Relaxed point defects in CsAgHfTe3 (P21/m)

Each is one defect in a periodic cell, named by the atoms that it adds and removes. Nearby atoms may have rearranged, and its site needn't be the most stable one. Unless it was free, the lattice is the bulk crystal's, which may come from another functional.

One Ag vacancy (Ag11Cs12Hf12Te36), relaxed in r2SCAN+rVV10:
71
Lattice="-5.1154 0 -10.0569 0 -12.6953 0 -18.9834 -12.6953 -0.0037" pbc="T T T"
Te -7.827 -11.637 -9.455
Te -17.216 -20.1 -9.358
Te -17.216 -15.87 -9.358
Te -17.217 -11.637 -9.351
Te -7.82 -7.41 -9.424
Te -7.82 -3.17 -9.424
Ag -9.659 -13.718 -9.096
Ag -9.659 -9.557 -9.096
Ag -9.664 -5.29 -9.099
Ag -19.074 -22.216 -9.017
Ag -19.075 -17.985 -9.021
Ag -19.074 -13.754 -9.017
Cs -13.206 -15.834 -7.948
Cs -13.204 -11.637 -7.863
Cs -13.206 -7.441 -7.948
Cs -22.705 -20.099 -7.781
Cs -22.705 -15.87 -7.781
Cs -22.719 -24.333 -7.736
Hf -8.458 -11.637 -6.763
Hf -8.49 -15.855 -6.681
Hf -8.49 -7.42 -6.681
Hf -17.895 -20.099 -6.611
Hf -17.895 -15.871 -6.611
Hf -17.905 -11.637 -6.609
Te -10.447 -13.752 -6.402
Te -6.453 -13.763 -6.389
Te -10.447 -9.523 -6.402
Te -6.453 -9.511 -6.389
Te -10.462 -5.29 -6.413
Te -6.466 -5.29 -6.39
Te -19.873 -22.212 -6.344
Te -19.872 -17.985 -6.345
Te -15.866 -17.985 -6.305
Te -19.873 -13.758 -6.344
Te -15.88 -13.753 -6.294
Te -15.88 -9.522 -6.294
Te -8.207 -15.868 -3.757
Te -8.213 -11.637 -3.813
Te -8.207 -7.407 -3.757
Te -17.657 -20.1 -3.678
Te -17.657 -15.87 -3.678
Te -17.657 -11.637 -3.677
Te -4.236 -11.637 -3.655
Te -4.215 -7.399 -3.72
Te -4.215 -3.181 -3.72
Te -13.661 -20.105 -3.65
Te -13.661 -15.865 -3.65
Te -13.659 -11.637 -3.644
Hf -6.174 -13.724 -3.459
Hf -6.174 -9.55 -3.459
Hf -6.19 -5.29 -3.474
Hf -15.63 -17.985 -3.372
Hf -15.631 -13.752 -3.364
Hf -15.631 -9.522 -3.364
Cs -10.854 -17.985 -2.224
Cs -10.822 -13.748 -2.204
Cs -10.822 -9.527 -2.204
Cs -1.461 -9.532 -2.249
Cs -1.44 -5.29 -2.239
Cs -1.461 -1.048 -2.249
Ag -14.461 -20.106 -0.976
Ag -14.461 -15.864 -0.976
Ag -14.457 -11.637 -0.97
Ag -5.077 -7.463 -1.045
Ag -5.077 -3.117 -1.045
Te -6.812 -13.604 -0.731
Te -6.812 -9.67 -0.731
Te -6.876 -5.29 -0.725
Te -16.32 -22.22 -0.623
Te -16.317 -17.985 -0.629
Te -16.32 -13.75 -0.623
